Relaxed surfaces of Ge2Ba4Te3 (F-43m)

Miller indices refer to the conventional cell with roughly a = 14.4 Å. A slab's termination, or an adsorbate's site, needn't be the most stable one. Unless it was free, the lattice is the bulk crystal's, which may come from another functional.

A (100) slab (16 Ba, 8 Ge and 12 Te atoms), relaxed in r2SCAN+rVV10 with the first 18 atoms held:
36
Lattice="10.1763 0 0 0 10.1763 0 0 0 27.6541" pbc="T T F"
Ge 1.252 0 10.787
Ge 8.924 0 10.787
Te 0 5.088 11.639
Te 5.088 0 11.706
Ba 2.668 2.668 11.673
Ba 7.509 2.668 11.673
Ba 2.668 7.509 11.673
Ba 7.509 7.509 11.673
Ge 0 1.252 12.558
Ge 0 8.924 12.558
Ba 5.088 5.088 15.096
Ba 5.088 0 15.271
Te 2.568 2.52 15.271
Te 7.608 2.52 15.271
Ba 0 5.088 15.271
Te 2.568 7.656 15.271
Te 7.608 7.656 15.271
Ba 0 0 15.446
Ba 5.088 5.088 7.6
Ba 0 0 7.819
Te 2.634 2.656 8.075
Te 7.542 2.656 8.075
Te 2.634 7.521 8.075
Te 7.542 7.521 8.075
Ba 5.088 0 8.332
Ba 0 5.088 8.262
Ge 3.891 5.088 18.222
Ge 6.285 5.088 18.222
Te 5.088 0 18.667
Ba 2.497 2.417 18.697
Ba 7.679 2.417 18.697
Ba 2.497 7.759 18.697
Ba 7.679 7.759 18.697
Te 0 5.088 18.775
Ge 5.088 3.878 20.177
Ge 5.088 6.298 20.177

A (110) slab (24 Ba, 12 Ge and 18 Te atoms), relaxed in r2SCAN+rVV10 with the first 26 atoms held:
54
Lattice="10.1763 0 0 0 14.3914 0 0 0 31.3118" pbc="T T F"
Ba 2.42 7.196 12.988
Ba 7.756 7.196 12.988
Te 2.52 3.598 13.136
Te 7.656 3.598 13.136
Te 2.568 10.794 13.088
Te 7.608 10.794 13.088
Ba 2.668 0 13.236
Ba 7.509 0 13.236
Ge 5.088 6.31 14.403
Te 0 0.034 15.656
Ba 5.088 3.423 15.656
Ba 0 3.598 15.656
Te 0 7.162 15.656
Ge 3.836 8.081 15.656
Ge 6.341 8.081 15.656
Ba 0 10.794 15.656
Ba 5.088 10.969 15.656
Ge 5.088 6.31 16.908
Ba 2.668 0 18.076
Ba 7.509 0 18.076
Te 2.52 3.598 18.176
Te 7.656 3.598 18.176
Te 2.568 10.794 18.224
Te 7.608 10.794 18.224
Ba 2.42 7.196 18.324
Ba 7.756 7.196 18.324
Ba 3.032 13.382 8.104
Ba 7.145 13.382 8.104
Te 2.502 10.306 8.55
Te 7.674 10.306 8.55
Ge 0 13.955 8.551
Ge 1.281 1.619 9.124
Ge 8.896 1.619 9.124
Ba 0 11.168 10.595
Ba 5.088 10.184 10.658
Ba 5.088 3.404 10.806
Te 5.088 6.734 10.825
Te 5.088 14.226 10.763
Ge 0 0.327 10.996
Ba 0 3.797 10.958
Ge 0 0.327 20.316
Ba 0 3.797 20.354
Ba 5.088 3.404 20.506
Te 5.088 6.734 20.487
Te 5.088 14.226 20.549
Ba 5.088 10.184 20.654
Ba 0 11.168 20.717
Ge 1.281 1.619 22.187
Ge 8.896 1.619 22.187
Te 2.502 10.306 22.762
Te 7.674 10.306 22.762
Ge 0 13.955 22.761
Ba 3.032 13.382 23.207
Ba 7.145 13.382 23.207

A (210) slab (32 Ba, 16 Ge and 24 Te atoms), relaxed in r2SCAN+rVV10 with the first 26 atoms held:
72
Lattice="14.3914 0 0 -7.1957 16.0901 0 0 0 28.3295" pbc="T T F"
Ge -0.886 4.406 12.409
Ba 7.196 11.341 12.649
Ba 3.773 3.218 12.805
Ba 10.619 3.218 12.805
Te 3.598 11.233 12.79
Te -3.598 11.293 12.82
Ba 0 11.185 12.962
Ge -0.886 2.03 13.201
Ge 0.886 3.614 13.993
Ba 7.196 6.28 14.336
Te 10.794 6.421 14.444
Te 3.598 6.451 14.384
Ba -3.598 14.481 14.414
Te -0.034 14.481 14.414
Ba 3.598 14.481 14.414
Te 7.229 14.481 14.414
Ba 0 6.593 14.493
Ge 8.081 9.258 14.835
Ge 6.31 10.842 15.627
Ba 7.196 1.687 15.867
Te 3.598 1.579 16.008
Te 10.794 1.639 16.038
Ba -3.423 9.654 16.023
Ba 3.423 9.654 16.023
Ba 0 1.531 16.18
Ge 6.31 8.466 16.419
Ge 0.764 12.925 7.614
Ge -1.59 11.859 7.665
Te -0.048 1.762 8.017
Te 3.876 9.57 8.186
Ba 7.046 9.827 8.189
Ge -1.215 14.271 8.208
Ba 0.556 9.661 8.26
Ba 10.83 1.89 8.411
Ba 3.683 1.698 8.497
Te 7.296 1.985 8.701
Ba 7.206 5.18 9.171
Ba 0.109 4.916 9.368
Te 7.155 12.787 9.433
Te 10.707 5.083 9.542
Ba 3.487 12.716 9.65
Te 3.797 4.905 9.663
Ge -0.371 12.428 9.891
Ba -3.713 13.01 9.896
Ba 7.111 15.882 10.942
Te 7.367 8.068 11.041
Ba -0.033 15.571 10.976
Te 3.491 15.955 11.148
Ba 3.705 8.004 11.282
Te 0.096 8.132 11.304
Te -3.555 16.085 11.386
Ba -3.471 7.963 11.464
Ge 0.874 2.818 11.617
Te 7.238 4.712 17.326
Ge 8.03 10.024 17.284
Ba 10.801 4.756 17.429
Ba 3.558 4.889 17.395
Te -3.438 12.927 17.514
Te 3.538 12.986 17.546
Ba 7.277 13.136 17.474
Te -0.073 4.549 17.769
Ba 0.049 13.456 17.861
Ge 7.221 0.652 18.699
Te 2.923 7.88 18.909
Te -3.361 7.757 19.024
Ba -3.12 15.968 18.998
Ba 3.174 16.001 19.039
Ba 7.584 7.438 19.205
Ba -0.142 7.107 19.785
Ge 0.037 15.24 20.727
Ge 6.008 1.469 20.835
Ge 8.401 1.504 20.834

A (311) slab (24 Ba, 12 Ge and 18 Te atoms), relaxed in r2SCAN+rVV10 with the first 27 atoms held:
54
Lattice="10.1763 0 0 -5.0881 16.8755 0 0 0 29.945" pbc="T T F"
Ba -2.668 15.997 12.239
Ba 2.668 15.997 12.239
Ba 5.088 7.671 12.292
Ba 0 7.596 12.45
Ge 3.836 1.912 12.576
Ge 6.341 1.912 12.576
Te 0 1.52 13.407
Te -2.568 9.95 13.367
Te 2.568 9.95 13.367
Ge 5.088 0.024 13.644
Ba 5.088 12.348 14.303
Ba 2.42 3.947 14.514
Ba 7.756 3.947 14.514
Ba 0 12.273 14.462
Ge 5.088 2.289 14.712
Te 5.088 6.151 15.516
Te -2.568 14.596 15.556
Te 2.568 14.596 15.556
Ba 0 0 16.631
Ba -2.42 8.326 16.578
Ba 2.42 8.326 16.578
Ba 0 16.801 16.789
Ge 3.836 11.117 16.915
Ge 6.341 11.117 16.915
Te 2.52 2.28 17.706
Te 7.656 2.28 17.706
Te 0 10.725 17.746
Ge 0 8.161 6.751
Ge -1.233 10.259 7.373
Ge 1.233 10.259 7.373
Ba 2.707 7.423 8.205
Ba 7.469 7.423 8.205
Ge 0 8.95 9.271
Te 5.088 9.492 9.391
Ba 5.088 3.544 10.135
Ba -2.293 11.374 10.231
Ba 2.293 11.374 10.231
Ba 0 3.309 10.697
Te 2.507 5.527 11.114
Te 7.669 5.527 11.114
Te 0 13.768 11.217
Ba 5.088 4.461 18.44
Ge 5.088 9.659 18.513
Ba -2.792 13.066 19.12
Ba 2.792 13.066 19.12
Ba 0 3.973 19.286
Te 2.37 6.462 19.601
Te 7.806 6.462 19.601
Te 5.088 15.403 19.633
Ge 5.088 11.242 20.524
Ba 0 8.937 20.603
Ba 5.088 7.97 21.225
Te -2.886 10.631 21.872
Te 2.886 10.631 21.872
